Relaxed structures: amorphous SiO2/HfO2 with an oxide layer of 75% Al and 25% Ta

Each slab has the added oxide between SiO2 below and HfO2 above. Learned potentials melted, quenched and relaxed it. DFT then relaxed only its middle, for up to 12 steps.

A slab (Al6Hf24O110Si24Ta2), relaxed in r2SCAN:
166
Lattice="10.5 0 0 0 10.5 0 0 0 29" pbc="T T F"
O 3.506 0.895 5.258
O 6.03 0.002 5.385
O 0.724 1.404 5.408
O 8.492 1.073 5.486
O 3.828 8.836 5.697
Si 4.524 10.298 5.921
Si 2.151 1.126 6.141
Si 7.138 0.727 6.331
Si 9.848 1.529 6.265
O 7.426 4.479 6.314
O 1.508 7.546 6.258
O 4.62 3.964 6.37
O 1.972 4.996 6.467
O 9.909 5.659 6.548
O 9.697 3.078 6.672
Si 2.565 8.672 6.741
O 6.497 2.115 6.901
Si 0.924 6.165 6.932
O 1.912 10.171 6.863
O 2.488 2.455 7.037
Si 6.124 3.7 6.973
Si 3.104 3.962 7.037
Si 8.919 4.444 7.02
O 7.571 10.186 7.514
O 4.598 0.019 7.559
O 9.974 0.565 7.578
O 3.237 8.404 8.216
Si 8.942 10.105 8.396
O 6.092 4.233 8.516
O 3.309 4.565 8.502
O 0.801 6.593 8.501
O 8.658 4.427 8.639
O 9.435 8.549 8.631
Si 4.135 9.627 8.844
O 6.883 6.573 9.097
Si 7.286 5.014 9.291
Si 0.107 7.721 9.443
O 5.375 8.861 9.523
O 3.134 0.009 9.746
O 8.69 0.293 9.829
Si 5.754 7.355 10.005
O 1.159 8.809 9.992
Si 3.417 5.128 10.057
O 4.41 6.417 10.059
O 0.67 0.856 10.41
O 1.898 5.344 10.577
Si 1.765 10.175 10.569
O 10.218 6.865 10.776
Si 9.64 1.065 10.899
O 9.445 2.687 10.894
O 7.497 4.669 10.869
O 4.027 4.205 11.324
O 6.512 7.596 11.377
O 7.089 2.185 11.473
Si 8.186 3.393 11.609
Si 0.846 6.001 11.626
O 4.72 0.909 11.744
O 2.156 10.166 12.126
O 9.245 0.456 12.335
Si 5.931 1.667 12.408
O 10.444 4.908 12.448
Al 3.26 0.832 12.669
O 1.725 6.866 12.657
Si 3.983 3.763 12.882
Al 6.981 7.176 12.909
O 2.801 2.611 13.111
O 8.413 3.784 13.175
O 5.354 2.932 13.254
O 6.578 0.662 13.605
O 8.521 6.377 13.628
O 7.793 8.641 13.639
Al 8.234 10.38 13.56
Si 9.46 4.947 13.802
O 5.697 6.524 13.754
O 10.387 8.378 14.146
O 3.862 4.787 14.166
Al 1.232 7.258 14.245
O 3.694 0.57 14.364
Si 8.96 7.795 14.472
O 0.609 1.53 14.638
O 0.229 5.775 14.726
Si 5.149 5.606 14.924
Hf 2.4 2.21 15.232
O 8.891 10.459 15.171
Ta 5.411 0.687 15.333
O 6.175 4.507 15.438
O 9.01 4.308 15.485
O 2.124 7.773 15.656
O 8.642 7.529 16.007
Ta 10.314 0.693 16.127
O 6.699 1.892 16.099
Al 7.441 3.537 16.05
O 5.622 9.609 16.108
O 4.851 6.609 16.192
O 1.72 3.838 16.27
O 4.203 1.922 16.35
Hf 0.1 5.031 16.658
O 1.668 1.191 16.858
O 9.353 1.933 17.042
Hf 1.942 8.138 17.51
O 0.084 9.536 17.532
O 0.391 6.802 17.647
Hf 5.188 7.782 17.696
O 7.053 3.668 17.82
O 3.7 9.253 17.779
O 3.788 4.031 17.891
Hf 9.001 7.789 17.923
Hf 5.25 2.598 18.007
O 7.12 8.622 18.068
O 0.034 3.836 18.191
Hf 1.954 2.913 18.284
O 8.486 6.028 18.439
O 3.183 6.858 18.468
Al 9.496 2.485 18.837
O 5.779 0.823 18.852
O 3.452 1.676 18.98
O 5.662 6.257 19.036
O 8.727 0.867 19.312
O 0.603 1.658 19.28
Hf 7.238 4.882 19.438
Hf 3.834 5.221 19.474
Hf 7.181 10.078 19.486
Hf 0.086 10.305 19.541
Hf 3.821 10.321 19.466
O 9.052 8.867 19.847
O 1.917 9.36 19.765
O 5.43 3.757 19.906
O 2.19 4.012 19.935
O 8.69 3.556 19.993
O 5.374 9.046 19.983
O 0.198 5.002 21.602
O 3.683 5.003 21.602
O 7.188 5.002 21.598
O 0.197 10.253 21.606
O 3.692 10.251 21.61
O 7.196 10.252 21.611
O 0.198 2.476 21.804
O 3.695 2.475 21.802
O 7.199 2.477 21.799
O 0.192 7.727 21.797
O 3.691 7.726 21.803
O 7.193 7.726 21.794
Hf 1.946 3.593 22.09
Hf 5.445 3.592 22.084
Hf 8.949 3.591 22.087
Hf 1.941 8.844 22.09
Hf 5.443 8.843 22.094
Hf 8.944 8.844 22.09
Hf 0.198 1.004 23.194
Hf 3.697 1.006 23.193
Hf 7.198 1.009 23.193
Hf 0.191 6.257 23.187
Hf 3.689 6.254 23.187
Hf 7.19 6.256 23.183
O 1.948 2.155 23.62
O 5.449 2.156 23.613
O 8.947 2.156 23.62
O 1.942 4.964 23.564
O 5.438 4.963 23.553
O 8.942 4.965 23.554
O 1.938 7.406 23.617
O 5.443 7.403 23.615
O 8.939 7.405 23.614
O 1.944 10.213 23.565
O 5.446 10.213 23.567
O 8.951 10.213 23.563

A slab (Al6Hf24O110Si24Ta2), relaxed in r2SCAN:
166
Lattice="10.5 0 0 0 10.5 0 0 0 29" pbc="T T F"
O 4.682 3.587 5.346
O 3.889 1.062 5.43
O 5.248 6.187 5.423
O 7.399 4.626 5.458
O 4.439 8.883 5.52
O 2.062 2.992 5.782
Si 5.783 4.693 5.841
O 0.279 1.008 5.862
O 9.86 3.636 6.034
Si 3.622 2.554 6.069
O 8.658 9.953 6.119
O 9.553 6.292 6.192
Si 5.192 7.603 6.218
Si 4.602 10.347 6.227
O 6.201 0.14 6.395
Si 0.587 2.57 6.354
Si 8.778 4.847 6.358
O 6.732 8.081 6.495
O 0.325 8.695 6.629
Si 10.162 10.208 6.66
Si 7.301 9.563 6.897
Si 10.303 7.266 7.283
O 5.727 4.439 7.434
O 4.367 7.405 7.588
O 3.867 2.398 7.688
O 4.069 10.345 7.772
O 8.222 4.952 7.905
O 1.017 6.368 7.899
O 0.714 2.523 7.97
O 10.142 0.188 8.214
O 9.318 7.638 8.527
O 7.586 9.566 8.5
Si 6.739 4.906 8.591
Si 4.22 1.172 8.714
Si 10.347 1.604 8.981
O 8.904 2.328 9.138
Si 4.479 6.776 9.062
O 3.254 5.688 9.18
O 5.983 6.2 9.211
Si 1.649 5.902 9.327
O 5.637 1.413 9.457
Si 8.486 8.635 9.495
O 6.878 3.904 9.826
O 3.191 0.945 9.926
O 0.994 4.598 10.079
O 4.187 7.864 10.208
O 0.519 1.669 10.427
Si 8.153 3.085 10.358
O 1.336 7.124 10.352
O 9.457 9.524 10.448
O 7.599 7.842 10.601
O 1.497 9.773 10.89
Si 6.157 1.112 10.982
O 9.124 4.147 11.118
O 6.363 10.027 11.057
Si 2.783 0.179 11.27
O 7.542 1.912 11.29
Si 0.175 4.424 11.497
Si 0.051 9.585 11.611
Si 4.105 8.119 11.801
Si 6.892 8.692 11.811
Si 0.73 1.673 12.04
Si 1.283 7.098 11.968
O 3.801 9.692 12.017
O 5.093 1.555 12.11
O 2.278 1.286 12.365
O 0.591 5.703 12.407
O 5.588 7.87 12.397
O 10.307 0.419 12.548
O 0.529 3.185 12.501
O 2.834 7.312 12.496
O 0.27 8.248 12.504
O 7.924 9.146 12.921
Al 4.997 1.845 13.768
Al 8.329 10.065 14.303
O 8.306 1.327 14.416
O 5.61 3.256 14.422
O 4.141 5.787 14.507
O 4.726 0.699 15.068
O 2.024 9.075 15.208
O 9.651 9.45 15.2
O 8.412 4.081 15.405
O 8.38 7.15 15.55
O 0.147 2.298 15.615
O 2.986 3.423 15.624
Hf 3.109 6.995 15.565
O 7.074 9.751 15.575
Hf 4.821 4.424 15.746
Al 0.436 8.474 15.72
O 1.045 6.782 15.751
Ta 8.657 2.353 15.921
Al 8.052 5.611 16.162
O 4.354 8.362 16.194
Al 6.114 0.531 16.262
Hf 3.377 10.04 16.25
Ta 1.542 2.945 16.63
O 6.353 5.648 16.568
O 6.968 1.966 16.711
Hf 8.252 8.599 16.844
O 2.406 1.229 17.051
O 3.703 5.905 17.146
O 1.122 4.722 17.29
Al 0.279 6.381 17.372
O 10.188 8.103 17.36
O 8.751 0.028 17.54
O 5.139 10.481 17.629
O 9.109 5.56 17.654
O 5.15 3.93 17.832
O 9.366 2.699 17.963
O 2.273 9.489 18.027
O 6.726 7.949 18.218
Hf 5.407 6.084 18.336
O 1.628 2.839 18.671
O 1.513 6.738 18.749
Hf 2.302 0.959 19.09
Hf 8.884 0.99 19.147
Hf 8.788 4.236 19.208
Hf 2.001 4.733 19.205
Hf 5.635 9.352 19.218
O 4.348 7.661 19.266
Hf 5.511 3.111 19.541
Hf 2.506 8.275 19.516
O 3.912 2.045 19.649
O 7.488 2.559 19.597
O 6.966 5.158 19.635
O 0.335 0.483 19.775
O 3.924 5.075 19.828
O 7.226 10.411 19.844
O 0.108 4.912 19.895
O 3.703 10.078 19.929
O 2.014 3.868 21.468
O 5.513 3.868 21.467
O 9.008 3.87 21.47
O 2.023 9.118 21.464
O 5.524 9.118 21.469
O 9.019 9.12 21.465
O 2.016 1.147 21.658
O 5.517 1.146 21.665
O 9.016 1.15 21.661
O 2.017 6.397 21.662
O 5.519 6.397 21.664
O 9.018 6.397 21.663
Hf 0.266 0.035 21.944
Hf 3.766 0.033 21.948
Hf 3.767 5.284 21.949
Hf 7.267 0.033 21.951
Hf 0.266 5.284 21.951
Hf 7.266 5.282 21.952
Hf 2.02 7.871 23.05
Hf 2.014 2.619 23.051
Hf 5.513 2.621 23.053
Hf 9.013 2.62 23.055
Hf 5.521 7.87 23.054
Hf 9.02 7.871 23.051
O 0.259 3.915 23.424
O 3.762 3.918 23.425
O 7.257 3.915 23.428
O 0.269 9.166 23.417
O 3.771 9.169 23.425
O 7.272 9.167 23.427
O 0.266 1.472 23.475
O 3.761 1.476 23.474
O 7.265 1.473 23.479
O 0.271 6.724 23.478
O 3.769 6.727 23.474
O 7.271 6.723 23.479

A slab (Al6Hf24O110Si24Ta2), relaxed in r2SCAN:
166
Lattice="10.5 0 0 0 10.5 0 0 0 29" pbc="T T F"
O 6.951 3.549 5.408
O 6.337 0.711 5.477
O 8.089 6.135 5.733
O 4.456 2.57 5.778
O 9.718 8.455 5.79
Si 6.037 2.273 5.919
O 1.895 8.942 5.942
O 7.079 8.586 5.96
O 0.237 0.528 6.085
Si 8.378 7.651 6.325
O 2.039 2.406 6.415
Si 7.242 4.876 6.38
Si 0.393 9.435 6.383
O 4.548 9.423 6.449
Si 6.135 9.835 6.399
O 3.613 6.975 6.469
O 5.799 5.492 6.774
Si 3.227 8.515 6.797
O 9.952 2.892 6.906
Si 0.662 1.818 6.991
Si 3.451 2.865 7.034
O 3.433 4.455 7.316
Si 4.321 5.8 7.34
O 6.229 2.314 7.517
O 8.01 4.345 7.724
O 8.595 7.397 7.913
O 6.647 10.227 7.896
O 0.296 9.447 7.997
Si 8.977 3.139 8.188
O 2.76 8.645 8.371
Si 6.831 1.205 8.517
O 3.767 2.085 8.451
O 0.946 1.65 8.601
O 8.358 1.677 8.619
O 4.397 6.359 8.836
Si 1.286 8.733 9.058
O 0.512 7.299 9.235
Si 9.384 7.423 9.334
O 9.851 3.372 9.567
O 5.925 1.388 9.854
Si 4.307 1.639 9.897
Si 0.175 2.01 9.977
O 8.908 6.142 10.185
O 9.131 8.768 10.278
O 3.603 0.286 10.427
O 1.159 9.534 10.43
O 9.695 0.815 10.469
Si 4.422 6.707 10.47
O 4.255 8.3 10.671
O 3.844 2.836 10.893
Si 10.144 9.857 10.941
O 1.281 2.027 11.129
O 3.17 6.087 11.312
O 5.74 6.186 11.3
Si 3.844 9.611 11.533
Si 9.231 6.159 11.772
Si 2.55 2.658 11.882
O 0.052 6.996 12.114
O 1.944 4.079 12.342
O 9.379 4.653 12.371
O 5.128 10.036 12.395
O 7.956 6.787 12.521
O 2.664 9.403 12.602
O 10.346 10.043 12.576
Si 2.967 5.273 12.699
Si 6.48 6.178 12.774
O 7.612 10.159 12.914
O 6.15 1.953 13.025
O 8.993 2.018 12.971
O 3.074 1.831 13.137
Si 6.213 0.363 13.189
O 4.303 4.638 13.281
O 6.819 4.588 13.335
Al 9.044 0.334 13.521
Al 1.384 9.95 13.602
Al 5.427 3.397 13.713
Ta 8.657 3.597 13.745
Al 0.713 7.041 13.679
O 2.164 6.057 13.902
O 5.86 7.093 13.935
O 0.807 8.575 14.502
O 1.443 0.775 14.771
Al 2.957 1.813 14.883
O 10.189 3.577 14.906
O 5.969 10.455 14.852
O 10.234 6.284 14.966
O 4.673 2.591 15.121
O 9.418 0.42 15.191
O 7.575 3.055 15.334
O 8.236 8.216 15.389
Hf 6.301 8.42 15.405
Hf 1.206 5.064 15.785
O 2.044 3.002 15.863
Al 5.298 1.187 15.957
Hf 0.049 1.834 15.959
O 4.37 7.729 16.123
Hf 10.067 8.082 16.124
O 3.637 0.571 16.173
O 1.382 6.931 16.746
Si 7.575 2.913 16.966
O 2.985 5.064 16.952
O 0.612 9.535 17.226
O 6.333 1.779 17.282
O 8.96 2.124 17.391
O 0.409 4.353 17.43
Ta 3.319 7 17.412
O 6.533 8.792 17.369
O 7.196 4.361 17.589
O 1.056 1.614 17.782
Hf 2.408 10.443 17.758
Hf 2.724 3.266 17.976
O 9.323 7.779 18.116
O 2.734 8.587 18.396
O 4.535 6.34 18.65
O 3.615 1.328 18.663
O 4.538 3.615 18.705
Hf 7.551 8.705 18.98
Hf 6.007 5.048 19.123
Hf 0.424 8.586 19.154
Hf 10.111 1.381 19.322
Hf 5.521 1.685 19.301
Hf 0.072 4.828 19.313
O 9.241 10.057 19.346
O 1.691 3.633 19.644
O 9.52 3.249 19.705
O 1.06 6.72 19.66
O 7.055 6.815 19.681
O 1.337 10.43 19.676
O 6.593 10.45 19.669
O 6.725 3.203 19.819
O 0.256 1.582 21.359
O 5.505 1.583 21.366
O 0.256 5.083 21.36
O 5.505 5.082 21.366
O 0.257 8.582 21.361
O 5.506 8.582 21.365
O 2.783 1.577 21.561
O 8.031 1.578 21.561
O 2.783 5.078 21.559
O 8.032 5.079 21.56
O 2.784 8.578 21.557
O 8.034 8.577 21.561
Hf 1.671 3.328 21.844
Hf 6.92 3.328 21.85
Hf 1.671 6.828 21.843
Hf 6.92 6.828 21.85
Hf 1.671 10.328 21.845
Hf 6.92 10.327 21.85
Hf 9.508 1.577 22.945
Hf 4.255 5.077 22.95
Hf 9.507 5.077 22.946
Hf 4.256 8.576 22.948
Hf 9.508 8.576 22.947
Hf 4.256 1.576 22.95
O 0.303 3.329 23.316
O 5.552 3.329 23.324
O 0.304 6.83 23.318
O 5.551 6.83 23.323
O 0.303 10.331 23.317
O 5.552 10.329 23.322
O 3.111 3.328 23.372
O 8.363 3.328 23.372
O 3.11 6.827 23.371
O 8.363 6.827 23.374
O 3.111 10.327 23.372
O 8.363 10.327 23.373

A slab (Al6Hf24O110Si24Ta2), relaxed in r2SCAN:
166
Lattice="10.5 0 0 0 10.5 0 0 0 29" pbc="T T F"
O 7.549 8.555 5.287
O 10.416 8.448 5.424
O 9.002 6.321 5.469
O 5.518 10.246 5.632
O 6.22 2.295 5.819
Si 8.935 7.883 5.829
O 3.552 1.296 5.929
O 8.865 1.651 6.012
O 2.268 9.375 6.04
O 2.024 6.709 6.081
O 0.997 1.225 6.157
O 0.493 4.634 6.227
Si 5.123 1.172 6.309
O 8.237 4.099 6.279
Si 1.264 8.144 6.328
Si 6.49 9.203 6.366
Si 7.66 2.62 6.531
Si 9.44 5.14 6.497
Si 2.34 0.419 6.563
Si 1.809 5.321 6.947
Si 10.136 1.412 6.982
O 3.163 4.462 7.25
O 5.609 8.139 7.222
O 8.773 8.165 7.437
O 7.305 10.165 7.415
O 9.89 0.076 7.861
O 5.156 1.197 7.947
O 0.75 8.021 7.877
O 10.246 2.674 8.011
O 9.471 5.821 7.974
O 7.465 2.416 8.135
Si 8.641 9.618 8.139
O 2.434 0.303 8.173
O 1.423 5.681 8.501
O 5.323 3.706 8.647
Si 4.047 4.688 8.642
O 4.529 6.225 8.653
Si 0.167 6.698 8.673
Si 5.025 7.752 8.698
Si 6.013 2.256 8.844
O 3.753 8.69 9.114
Si 2.857 9.993 9.534
Si 10.395 2.7 9.633
O 8.446 9.387 9.711
O 6.234 7.853 9.751
O 1.48 2.631 10.005
O 3.266 4.564 10.023
O 10.256 7.035 10.167
O 9.836 4.081 10.305
O 3.818 0.534 10.37
O 6.316 1.816 10.352
O 9.688 1.516 10.525
O 1.65 9.598 10.524
Si 7.309 8.656 10.612
Si 2.373 3.629 10.932
O 6.566 9.829 11.401
O 8.064 7.634 11.605
Si 6.505 0.903 11.677
Si 9.642 7.222 11.651
Si 3.738 1.217 11.825
O 3.405 2.781 11.809
Si 10.27 4.366 11.863
O 1.389 4.474 11.9
Si 9.425 1.542 12.146
Al 1.111 9.696 12.197
O 9.66 5.754 12.392
O 10.457 8.337 12.426
O 7.848 1.337 12.46
O 2.556 0.469 12.638
O 5.178 1.11 12.577
O 9.797 3.041 12.7
O 10.318 0.393 12.883
O 5.691 8.154 13.666
O 1.554 9.341 14.011
Al 2.551 0.344 14.417
O 7.953 6.717 14.536
Si 7.035 8.058 14.55
O 3.357 2.008 14.737
O 8.122 9.325 14.704
Hf 10.388 9.741 14.936
Al 4.519 8.429 15.012
O 4.06 10.119 15.08
O 10.227 4.426 15.166
O 9.2 1.242 15.374
O 6.353 1.087 15.519
O 10.461 7.52 15.465
O 1.326 0.555 15.735
Ta 9.287 5.967 15.7
O 3.125 7.627 15.713
Al 7.817 0.251 15.768
Al 9.365 2.974 15.828
Ta 4.586 1.448 15.939
O 6.127 8.123 15.973
O 7.956 4.098 16.09
Hf 1.611 7.591 16.91
O 4.913 2.974 17.182
O 8.143 6.48 17.249
O 0.127 9.399 17.196
O 0.036 5.857 17.407
O 8.058 10.071 17.399
O 3.793 0.636 17.471
O 10.103 2.87 17.462
Hf 6.655 4.088 17.635
O 2.162 2.48 17.708
O 5.545 5.876 17.672
Hf 1.564 0.481 17.796
O 2.505 6.02 17.875
Hf 6.496 7.693 17.927
O 7.332 2.163 17.987
Hf 1.299 4.235 18.056
O 2.47 9.008 18.113
O 5.784 9.588 18.097
Al 6.836 0.507 18.527
Hf 9.365 9.499 18.985
Hf 3.852 2.398 19.052
Hf 9.028 2.452 19.139
O 8.085 4.38 19.064
Hf 4.104 5.725 19.12
Hf 9.266 6.153 19.067
Hf 4.06 9.705 19.131
O 0.102 0.73 19.287
O 7.986 7.868 19.287
O 2.801 4.14 19.449
O 5.339 4.111 19.527
O 0.053 7.742 19.501
O 4.953 7.66 19.46
O 2.744 0.732 19.608
O 5.387 0.94 19.579
O 0.066 4.304 19.594
O 8.15 0.575 19.697
O 4.183 2.493 21.212
O 9.435 2.497 21.203
O 4.184 5.99 21.212
O 9.435 5.989 21.202
O 4.188 9.49 21.21
O 9.438 9.489 21.202
O 1.463 2.485 21.404
O 6.71 2.489 21.407
O 1.463 5.985 21.406
O 6.712 5.988 21.408
O 1.465 9.485 21.401
O 6.713 9.488 21.403
Hf 0.353 0.734 21.686
Hf 5.6 0.737 21.696
Hf 0.349 4.235 21.689
Hf 5.598 4.239 21.698
Hf 0.352 7.734 21.687
Hf 5.601 7.738 21.696
Hf 2.933 2.484 22.797
Hf 8.188 2.488 22.79
Hf 2.935 5.984 22.797
Hf 8.189 5.986 22.791
Hf 2.935 9.484 22.794
Hf 8.189 9.486 22.788
O 1.788 0.733 23.218
O 4.231 0.738 23.168
O 7.043 0.737 23.217
O 9.483 0.74 23.156
O 1.787 4.232 23.219
O 4.228 4.239 23.171
O 7.041 4.238 23.221
O 9.481 4.24 23.163
O 1.788 7.736 23.218
O 4.23 7.737 23.167
O 7.042 7.739 23.218
O 9.483 7.736 23.159

A slab (Al6Hf24O110Si24Ta2), relaxed in r2SCAN:
166
Lattice="10.5 0 0 0 10.5 0 0 0 29" pbc="T T F"
O 5.884 4.93 5.324
O 6.747 2.186 5.41
O 7.482 9.965 5.476
O 4.007 6.961 5.609
O 6.456 7.503 5.622
O 4.28 2.982 5.773
O 2.08 8.963 5.816
O 2.395 1.121 5.892
O 1.597 6.34 5.946
Si 5.82 3.424 5.98
O 1.711 3.65 5.976
Si 5.43 6.338 6.052
Si 7.099 0.85 6.277
Si 2.645 7.499 6.298
O 8.898 7.745 6.335
Si 7.484 8.54 6.288
Si 2.865 2.581 6.413
O 9.919 5.189 6.396
Si 1.023 4.974 6.587
Si 1.762 10.338 6.647
O 0.201 0.15 6.976
O 5.765 0.5 7.176
Si 9.241 6.435 7.225
O 8.332 1.097 7.297
O 6.34 3.605 7.521
O 5.428 6.012 7.667
O 7.07 8.876 7.836
O 7.943 5.783 7.916
O 2.886 7.628 7.903
O 3.097 2.569 8.012
Si 9.657 0.679 8.107
O 2.472 10.2 8.091
O 1.308 4.886 8.189
Si 6.574 5.019 8.304
O 10.321 6.966 8.346
Si 6.027 9.979 8.427
Si 3.154 8.936 8.825
O 10.076 2.051 8.901
O 4.735 9.194 8.955
O 9.611 9.959 9.149
Si 0.485 5.752 9.245
Si 2.87 2.631 9.666
O 6.695 0.137 9.777
O 9.88 4.711 9.829
O 6.261 5.023 9.862
Si 10.278 3.138 10.078
O 1.411 3.189 10.178
O 4.11 3.504 10.235
O 1.565 6.24 10.317
O 2.626 8.696 10.32
O 2.884 1.212 10.542
Si 9.98 9.63 10.685
Si 5.395 4.193 10.968
O 0.162 8.216 11.012
Si 1.66 7.651 11.062
O 0.473 0.28 11.224
O 9.25 2.724 11.269
Si 7.167 10.257 11.288
O 6.516 3.123 11.421
O 8.555 9.449 11.38
Si 1.879 0.848 11.794
O 6.134 9.264 12.044
Si 7.859 2.579 12.114
O 7.458 1.014 12.249
O 4.928 5.067 12.218
O 2.182 7.378 12.552
O 1.459 2.153 12.651
O 1.744 4.725 12.855
O 2.499 10.336 12.906
O 8.067 3.211 13.578
Si 1.944 3.31 13.635
Si 2.005 6.152 13.569
Al 4.953 5.465 13.891
Ta 6.034 8.762 13.869
O 3.455 3.114 14.117
O 5.902 6.942 14.088
O 4.563 9.642 14.39
O 3.337 6.03 14.505
O 0.838 6.412 14.667
Ta 2.642 10.235 14.829
O 0.819 3.384 14.893
O 5.648 4.303 15.08
O 7.185 9.508 15.122
O 1.015 0.579 15.235
Al 4.597 2.674 15.403
Hf 7.699 3.306 15.511
O 2.478 8.562 15.56
O 6.215 1.747 15.66
Al 0.325 5.004 15.662
O 3.578 1.143 15.841
Al 0.431 1.998 16.035
O 9.106 4.83 16.003
Al 2.377 6.744 16.212
Al 6.404 0.074 16.313
O 9.154 2.084 16.343
O 1.555 5.273 16.817
O 4.098 6.84 16.921
O 4.163 3.357 17.036
Hf 5.183 5.12 17.271
O 5.104 9.874 17.282
O 6.989 3.956 17.363
O 1.317 2.382 17.547
O 6.866 6.599 17.668
O 1.846 7.626 17.742
O 7.525 10.488 17.747
Hf 3.362 1.657 17.934
Hf 3.633 8.639 18.033
O 2.465 10.327 17.975
O 10.049 10.415 17.981
Hf 8.433 5.238 18.054
O 9.712 6.875 18.186
Hf 8.943 8.756 18.374
Hf 8.905 1.629 18.456
O 9.583 3.655 18.669
O 4.869 1.327 19.132
O 4.887 5.432 19.155
Hf 0.934 3.301 19.439
Hf 0.996 7.021 19.397
Hf 6.144 10.431 19.41
O 5.018 8.561 19.506
Hf 1.038 10.402 19.466
Hf 6.163 6.842 19.581
O 2.342 1.772 19.82
O 1.702 5.15 19.798
O 7.588 8.649 19.803
O 10.305 8.735 19.793
O 7.582 1.391 19.879
O 10.325 1.554 19.857
O 7.739 5.477 19.911
O 2.352 8.621 19.917
O 1.14 3.407 21.585
O 6.391 3.406 21.579
O 1.142 6.905 21.574
O 6.393 6.907 21.572
O 1.143 10.419 21.575
O 6.395 10.417 21.577
O 3.664 3.406 21.779
O 8.915 3.41 21.782
O 3.664 6.903 21.763
O 8.915 6.911 21.77
O 3.668 10.41 21.765
O 8.918 10.413 21.773
Hf 2.548 1.657 22.064
Hf 7.8 1.661 22.067
Hf 2.548 5.154 22.064
Hf 7.8 5.159 22.061
Hf 2.552 8.657 22.052
Hf 7.803 8.661 22.06
Hf 5.135 3.404 23.161
Hf 10.384 3.409 23.168
Hf 5.133 6.904 23.151
Hf 10.384 6.91 23.157
Hf 5.134 10.406 23.156
Hf 10.387 10.411 23.159
O 1.176 1.656 23.538
O 6.424 1.659 23.536
O 1.174 5.161 23.535
O 6.424 5.158 23.528
O 1.176 8.661 23.519
O 6.423 8.658 23.523
O 3.984 1.652 23.59
O 9.236 1.659 23.595
O 3.986 5.16 23.587
O 9.234 5.165 23.589
O 3.985 8.655 23.577
O 9.237 8.66 23.588
